Relaxed surfaces of Hf5ScPd16Si7 (P4/mmm)

Miller indices refer to the conventional cell with roughly a = 8.6 Å, c = 12.1 Å. A slab's termination, or an adsorbate's site, needn't be the most stable one. Unless it was free, the lattice is the bulk crystal's, which may come from another functional.

A (100) slab (20 Hf, 64 Pd, 4 Sc and 28 Si atoms), relaxed in r2SCAN with the first 58 atoms held:
116
Lattice="8.5732 0 0 0 12.1015 0 0 0 30.6477" pbc="T T F"
Si 4.287 0 11.787
Pd 2.788 1.969 11.787
Pd 5.785 1.969 11.787
Hf 0 2.445 11.787
Pd 1.99 4.646 11.787
Pd 6.583 4.646 11.787
Si 0 6.051 11.787
Si 4.287 6.051 11.787
Pd 1.99 7.455 11.787
Pd 6.583 7.455 11.787
Hf 0 9.657 11.787
Pd 2.788 10.133 11.787
Pd 5.785 10.133 11.787
Pd 4.287 4.076 13.275
Pd 4.287 8.026 13.275
Hf 1.73 0 13.517
Hf 6.843 0 13.517
Pd 0 4.646 13.776
Pd 0 7.455 13.776
Si 2.151 3.024 13.938
Si 6.422 3.024 13.938
Si 2.151 9.078 13.938
Si 6.422 9.078 13.938
Pd 4.287 1.397 14.077
Pd 4.287 10.704 14.077
Hf 2.546 6.051 14.332
Hf 6.027 6.051 14.332
Pd 0 1.969 14.575
Pd 0 10.133 14.575
Si 0 0 16.073
Si 4.287 0 16.073
Pd 2.29 1.397 16.073
Pd 6.283 1.397 16.073
Sc 4.287 3.631 16.073
Pd 1.489 4.076 16.073
Pd 7.084 4.076 16.073
Si 0 6.051 16.073
Pd 1.489 8.026 16.073
Pd 7.084 8.026 16.073
Sc 4.287 8.47 16.073
Pd 2.29 10.704 16.073
Pd 6.283 10.704 16.073
Pd 0 1.969 17.572
Pd 0 10.133 17.572
Hf 2.546 6.051 17.814
Hf 6.027 6.051 17.814
Pd 4.287 1.397 18.07
Pd 4.287 10.704 18.07
Si 2.151 3.024 18.209
Si 6.422 3.024 18.209
Si 2.151 9.078 18.209
Si 6.422 9.078 18.209
Pd 0 4.646 18.37
Pd 0 7.455 18.37
Hf 1.73 0 18.629
Hf 6.843 0 18.629
Pd 4.287 4.076 18.871
Pd 4.287 8.026 18.871
Si 4.287 0 7.422
Sc 4.287 3.351 7.54
Sc 4.287 8.75 7.54
Si 0 0 7.552
Pd 2.256 1.361 7.587
Pd 6.317 1.361 7.587
Pd 1.591 4.156 7.552
Pd 6.983 4.156 7.552
Pd 1.591 7.945 7.552
Pd 6.983 7.945 7.552
Pd 2.256 10.741 7.587
Pd 6.317 10.741 7.587
Si 0 6.051 7.651
Pd 0 1.997 8.964
Pd 0 10.105 8.964
Hf 2.469 6.051 9.316
Hf 6.104 6.051 9.316
Pd 4.287 1.376 9.511
Pd 4.287 10.725 9.511
Si 2.13 2.996 9.621
Si 6.443 2.996 9.621
Si 2.13 9.106 9.621
Si 6.443 9.106 9.621
Pd 0 4.642 9.829
Pd 0 7.459 9.829
Hf 1.732 0 10.052
Hf 6.841 0 10.052
Pd 4.287 4.085 10.223
Pd 4.287 8.016 10.223
Pd 2.793 1.984 20.348
Pd 5.78 1.984 20.348
Pd 1.995 4.639 20.349
Pd 6.578 4.639 20.349
Si 4.287 6.051 20.347
Pd 1.995 7.463 20.349
Pd 6.578 7.463 20.349
Pd 2.793 10.117 20.348
Pd 5.78 10.117 20.348
Si 4.287 0 20.405
Hf 0 2.423 20.362
Hf 0 9.679 20.362
Si 0 6.051 20.468
Pd 4.287 4.125 22.005
Pd 4.287 7.977 22.005
Hf 1.812 0 22.061
Hf 6.761 0 22.061
Pd 0 4.558 22.422
Pd 0 7.543 22.422
Si 2.117 3.012 22.508
Si 6.456 3.012 22.508
Si 2.117 9.09 22.508
Si 6.456 9.09 22.508
Pd 4.287 1.375 22.619
Hf 2.368 6.051 22.618
Hf 6.206 6.051 22.618
Pd 4.287 10.726 22.619
Pd 0 1.828 23.058
Pd 0 10.273 23.058

A (100) slab (20 Hf, 64 Pd, 4 Sc and 28 Si atoms), relaxed in r2SCAN with the first 58 atoms held:
116
Lattice="8.5732 0 0 0 12.1015 0 0 0 30.6576" pbc="T T F"
Si 0 0 11.787
Si 4.287 0 11.787
Pd 2.29 1.397 11.787
Pd 6.283 1.397 11.787
Sc 4.287 3.631 11.787
Pd 1.489 4.076 11.787
Pd 7.084 4.076 11.787
Si 0 6.051 11.787
Pd 1.489 8.026 11.787
Pd 7.084 8.026 11.787
Sc 4.287 8.47 11.787
Pd 2.29 10.704 11.787
Pd 6.283 10.704 11.787
Pd 0 1.969 13.285
Pd 0 10.133 13.285
Hf 2.546 6.051 13.527
Hf 6.027 6.051 13.527
Pd 4.287 1.397 13.783
Pd 4.287 10.704 13.783
Si 2.151 3.024 13.922
Si 6.422 3.024 13.922
Si 2.151 9.078 13.922
Si 6.422 9.078 13.922
Pd 0 4.646 14.083
Pd 0 7.455 14.083
Hf 1.73 0 14.343
Hf 6.843 0 14.343
Pd 4.287 4.076 14.584
Pd 4.287 8.026 14.584
Si 4.287 0 16.073
Pd 2.788 1.969 16.073
Pd 5.785 1.969 16.073
Hf 0 2.445 16.073
Pd 1.99 4.646 16.073
Pd 6.583 4.646 16.073
Si 0 6.051 16.073
Si 4.287 6.051 16.073
Pd 1.99 7.455 16.073
Pd 6.583 7.455 16.073
Hf 0 9.657 16.073
Pd 2.788 10.133 16.073
Pd 5.785 10.133 16.073
Pd 4.287 4.076 17.562
Pd 4.287 8.026 17.562
Hf 1.73 0 17.804
Hf 6.843 0 17.804
Pd 0 4.646 18.063
Pd 0 7.455 18.063
Si 2.151 3.024 18.224
Si 6.422 3.024 18.224
Si 2.151 9.078 18.224
Si 6.422 9.078 18.224
Pd 4.287 1.397 18.363
Pd 4.287 10.704 18.363
Hf 2.546 6.051 18.619
Hf 6.027 6.051 18.619
Pd 0 1.969 18.861
Pd 0 10.133 18.861
Si 0 6.051 7.39
Pd 2.66 1.897 7.523
Pd 5.913 1.897 7.523
Pd 2.66 10.204 7.523
Pd 5.913 10.204 7.523
Si 4.287 0 7.643
Hf 0 2.666 7.647
Pd 2.005 4.677 7.58
Pd 6.568 4.677 7.58
Si 4.287 6.051 7.564
Pd 2.005 7.424 7.58
Pd 6.568 7.424 7.58
Hf 0 9.436 7.647
Pd 4.287 4.045 8.933
Pd 4.287 8.056 8.933
Hf 1.768 0 9.269
Hf 6.805 0 9.269
Pd 0 4.683 9.516
Pd 0 7.419 9.516
Si 2.195 3.038 9.649
Si 6.378 3.038 9.649
Si 2.195 9.063 9.649
Si 6.378 9.063 9.649
Pd 4.287 1.395 9.802
Pd 4.287 10.707 9.802
Hf 2.542 6.051 10.046
Hf 6.031 6.051 10.046
Pd 0 1.985 10.247
Pd 0 10.116 10.247
Pd 2.283 1.404 20.349
Pd 6.29 1.404 20.349
Pd 1.489 4.063 20.347
Pd 7.084 4.063 20.347
Pd 1.489 8.038 20.347
Pd 7.084 8.038 20.347
Pd 2.283 10.698 20.349
Pd 6.29 10.698 20.349
Si 0 0 20.359
Sc 4.287 3.64 20.369
Si 0 6.051 20.399
Sc 4.287 8.461 20.369
Si 4.287 0 20.492
Pd 0 1.919 22.015
Pd 0 10.182 22.015
Hf 2.46 6.051 22.071
Hf 6.113 6.051 22.071
Pd 4.287 1.521 22.443
Pd 4.287 10.581 22.443
Si 2.18 3.047 22.497
Si 6.393 3.047 22.497
Si 2.18 9.055 22.497
Si 6.393 9.055 22.497
Hf 1.929 0 22.616
Hf 6.644 0 22.616
Pd 0 4.672 22.619
Pd 0 7.43 22.619
Pd 4.287 4.263 23.094
Pd 4.287 7.838 23.094

A (001) slab (10 Hf, 32 Pd, 2 Sc and 14 Si atoms), relaxed in r2SCAN with the first 25 atoms held:
58
Lattice="8.5732 0 0 0 8.5732 0 0 0 26.6568" pbc="T T F"
Si 4.287 0 11.131
Hf 1.73 1.73 11.131
Hf 6.843 1.73 11.131
Si 0 4.287 11.131
Si 4.287 4.287 11.131
Hf 1.73 6.843 11.131
Hf 6.843 6.843 11.131
Pd 4.287 2.29 12.529
Pd 2.29 4.287 12.529
Pd 6.283 4.287 12.529
Pd 4.287 6.283 12.529
Pd 2.788 0 13.1
Pd 5.785 0 13.1
Pd 0 2.788 13.1
Pd 0 5.785 13.1
Hf 0 0 13.576
Si 2.151 2.151 14.155
Si 6.422 2.151 14.155
Si 2.151 6.422 14.155
Si 6.422 6.422 14.155
Sc 4.287 4.287 14.762
Pd 4.287 1.489 15.207
Pd 1.489 4.287 15.207
Pd 7.084 4.287 15.207
Pd 4.287 7.084 15.207
Sc 4.287 4.287 7.813
Si 2.176 2.176 8.273
Si 6.397 2.176 8.273
Si 2.176 6.397 8.273
Si 6.397 6.397 8.273
Hf 0 0 8.804
Pd 2.791 0 9.07
Pd 5.782 0 9.07
Pd 0 2.791 9.07
Pd 0 5.782 9.07
Pd 4.287 2.268 9.72
Pd 2.268 4.287 9.72
Pd 6.305 4.287 9.72
Pd 4.287 6.305 9.72
Pd 1.945 0 15.722
Pd 6.629 0 15.722
Pd 0 1.945 15.722
Pd 0 6.629 15.722
Hf 2.417 2.417 17.106
Hf 6.156 2.417 17.106
Hf 2.417 6.156 17.106
Hf 6.156 6.156 17.106
Si 0 0 17.413
Si 4.287 0 17.39
Si 0 4.287 17.39
Pd 2.18 0 18.56
Pd 6.394 0 18.56
Pd 0 2.18 18.56
Pd 0 6.394 18.56
Pd 4.287 2.196 18.925
Pd 2.196 4.287 18.925
Pd 6.378 4.287 18.925
Pd 4.287 6.378 18.925

A (101) slab (20 Hf, 64 Pd, 4 Sc and 28 Si atoms), relaxed in r2SCAN with the first 44 atoms held:
116
Lattice="8.5732 0 0 0 14.8306 0 0 0 27.7352" pbc="T T F"
Pd 0 2.278 11.606
Pd 2.29 6.257 11.61
Pd 6.283 6.257 11.61
Pd 4.287 9.691 11.597
Pd 1.99 13.666 11.606
Pd 6.583 13.666 11.606
Pd 4.287 2.453 12.345
Pd 0 9.869 12.333
Si 2.151 3.695 12.413
Si 6.422 3.695 12.413
Si 0 7.397 12.418
Si 4.287 7.397 12.418
Si 2.151 11.098 12.423
Si 6.422 11.098 12.423
Si 0 14.812 12.418
Si 4.287 14.812 12.418
Pd 0 4.924 12.503
Pd 4.287 12.34 12.491
Pd 1.99 1.127 13.23
Pd 6.583 1.127 13.23
Pd 4.287 5.102 13.24
Pd 2.29 8.537 13.226
Pd 6.283 8.537 13.226
Pd 0 12.516 13.23
Hf 0 2.924 14.503
Hf 1.73 5.919 14.504
Hf 6.843 5.919 14.504
Sc 4.287 10.36 14.517
Hf 2.546 13.34 14.496
Hf 6.027 13.34 14.496
Pd 4.287 0.732 14.774
Pd 2.788 3.312 14.778
Pd 5.785 3.312 14.778
Pd 0 8.137 14.779
Pd 1.489 10.723 14.774
Pd 7.084 10.723 14.774
Pd 4.287 7.383 14.855
Pd 0 14.808 14.854
Si 2.151 1.208 15.923
Si 6.422 1.208 15.923
Si 4.287 4.919 15.916
Si 2.151 8.629 15.909
Si 6.422 8.629 15.909
Si 0 12.334 15.916
Sc 4.287 0.442 7.639
Hf 2.479 3.511 7.723
Hf 6.094 3.511 7.723
Hf 0 7.974 7.704
Hf 1.631 10.815 7.707
Hf 6.943 10.815 7.707
Pd 1.554 0.898 7.78
Pd 7.019 0.898 7.78
Pd 0 4.903 7.807
Pd 4.287 5.596 7.757
Pd 2.761 8.304 7.783
Pd 5.812 8.304 7.783
Pd 4.287 12.257 7.826
Pd 0 13.046 7.795
Si 0 2.486 8.832
Si 2.12 6.174 8.824
Si 6.453 6.174 8.824
Si 4.287 9.923 8.813
Si 2.195 13.551 8.779
Si 6.378 13.551 8.779
Pd 4.287 7.39 9.955
Pd 0 14.826 9.958
Pd 1.481 4.082 10.092
Pd 7.092 4.082 10.092
Pd 0 6.65 10.066
Pd 2.783 11.482 10.075
Pd 5.79 11.482 10.075
Pd 4.287 14.046 10.052
Hf 2.523 1.426 10.332
Hf 6.05 1.426 10.332
Sc 4.287 4.482 10.327
Hf 1.765 8.854 10.356
Hf 6.808 8.854 10.356
Hf 0 11.918 10.361
Pd 0 1.7 17.036
Pd 4.287 2.459 17.016
Pd 2.791 6.524 17.04
Pd 5.782 6.524 17.04
Pd 4.287 9.106 17.044
Pd 0 9.857 17.016
Pd 1.49 13.948 17.042
Pd 7.083 13.948 17.042
Hf 1.745 3.911 17.324
Hf 6.829 3.911 17.324
Hf 0 6.929 17.323
Hf 2.526 11.32 17.337
Hf 6.047 11.32 17.337
Sc 4.287 14.341 17.316
Pd 2.253 1.279 18.613
Pd 6.32 1.279 18.613
Pd 4.287 4.778 18.611
Pd 2.025 8.688 18.606
Pd 6.548 8.688 18.606
Pd 0 12.194 18.602
Pd 0 4.905 19.276
Pd 4.287 12.325 19.307
Si 0 2.424 19.389
Si 2.15 6.15 19.39
Si 6.423 6.15 19.39
Si 4.287 9.839 19.384
Si 2.14 13.588 19.387
Si 6.433 13.588 19.387
Si 4.287 2.433 19.462
Si 0 9.855 19.468
Pd 4.287 7.381 19.577
Pd 0 14.799 19.58
Pd 4.287 0.059 19.993
Pd 2.227 3.634 20.004
Pd 6.346 3.634 20.004
Pd 0 7.474 19.999
Pd 2.06 11.049 19.996
Pd 6.513 11.049 19.996

A (110) slab (20 Hf, 64 Pd, 4 Sc and 28 Si atoms), relaxed in r2SCAN with the first 44 atoms held:
116
Lattice="12.1015 0 0 0 12.1243 0 0 0 26.5657" pbc="T T F"
Pd 4.646 1.407 11.949
Pd 7.455 1.407 11.949
Pd 4.646 10.717 11.949
Pd 7.455 10.717 11.949
Pd 1.397 4.65 11.954
Pd 10.704 4.65 11.954
Pd 1.397 7.474 11.954
Pd 10.704 7.474 11.954
Pd 1.969 1.971 12.513
Pd 10.133 1.971 12.513
Pd 4.076 4.084 12.52
Pd 8.026 4.084 12.52
Pd 4.076 8.041 12.52
Pd 8.026 8.041 12.52
Pd 1.969 10.153 12.513
Pd 10.133 10.153 12.513
Hf 0 0 12.989
Hf 6.051 6.062 13.004
Si 3.024 0 13.584
Si 9.078 0 13.584
Si 0 3.031 13.573
Si 6.051 3.031 13.573
Si 3.024 6.062 13.562
Si 9.078 6.062 13.562
Si 0 9.093 13.573
Si 6.051 9.093 13.573
Hf 6.051 0 14.142
Hf 0 6.062 14.157
Pd 4.076 1.978 14.626
Pd 8.026 1.978 14.626
Pd 1.969 4.091 14.633
Pd 10.133 4.091 14.633
Pd 1.969 8.034 14.633
Pd 10.133 8.034 14.633
Pd 4.076 10.146 14.626
Pd 8.026 10.146 14.626
Pd 1.397 1.412 15.192
Pd 10.704 1.412 15.192
Pd 4.646 4.655 15.197
Pd 7.455 4.655 15.197
Pd 4.646 7.469 15.197
Pd 7.455 7.469 15.197
Pd 1.397 10.712 15.192
Pd 10.704 10.712 15.192
Si 3.021 0 7.837
Si 9.081 0 7.837
Si 0 3.038 7.831
Si 6.051 3.042 7.837
Si 3.019 6.062 7.836
Si 9.082 6.062 7.836
Si 0 9.086 7.831
Si 6.051 9.082 7.837
Hf 0 0 8.265
Hf 6.051 6.062 8.259
Pd 1.967 1.975 8.5
Pd 10.135 1.975 8.5
Pd 4.072 4.089 8.498
Pd 8.03 4.089 8.498
Pd 4.072 8.035 8.498
Pd 8.03 8.035 8.498
Pd 1.967 10.149 8.5
Pd 10.135 10.149 8.5
Pd 4.631 1.423 9.102
Pd 7.471 1.423 9.102
Pd 1.414 4.64 9.085
Pd 10.687 4.64 9.085
Pd 1.414 7.484 9.085
Pd 10.687 7.484 9.085
Pd 4.631 10.702 9.102
Pd 7.471 10.702 9.102
Si 6.051 0 10.476
Si 3.026 3.041 10.5
Si 9.075 3.041 10.5
Si 0 6.062 10.474
Si 3.026 9.083 10.5
Si 9.075 9.083 10.5
Hf 2.467 0 10.632
Hf 9.635 0 10.632
Hf 0 2.466 10.628
Hf 6.051 3.592 10.637
Sc 3.614 6.062 10.629
Sc 8.488 6.062 10.629
Hf 6.051 8.533 10.637
Hf 0 9.658 10.628
Sc 3.553 0 16.598
Sc 8.548 0 16.598
Hf 6.051 2.507 16.59
Si 3.028 3.009 16.631
Si 9.073 3.009 16.631
Hf 0 3.564 16.601
Hf 2.5 6.062 16.587
Hf 9.601 6.062 16.587
Hf 0 8.56 16.601
Si 3.028 9.116 16.631
Si 9.073 9.116 16.631
Hf 6.051 9.617 16.59
Si 0 0 16.746
Si 6.051 6.062 16.739
Pd 1.478 1.521 17.956
Pd 10.623 1.521 17.956
Pd 4.562 4.568 17.954
Pd 7.539 4.568 17.954
Pd 4.562 7.556 17.954
Pd 7.539 7.556 17.954
Pd 1.478 10.603 17.956
Pd 10.623 10.603 17.956
Pd 4.213 1.869 18.537
Pd 7.888 1.869 18.537
Pd 1.859 4.225 18.529
Pd 10.242 4.225 18.529
Pd 1.859 7.899 18.529
Pd 10.242 7.899 18.529
Pd 4.213 10.256 18.537
Pd 7.888 10.256 18.537
Hf 6.051 0 18.661
Hf 0 6.062 18.672
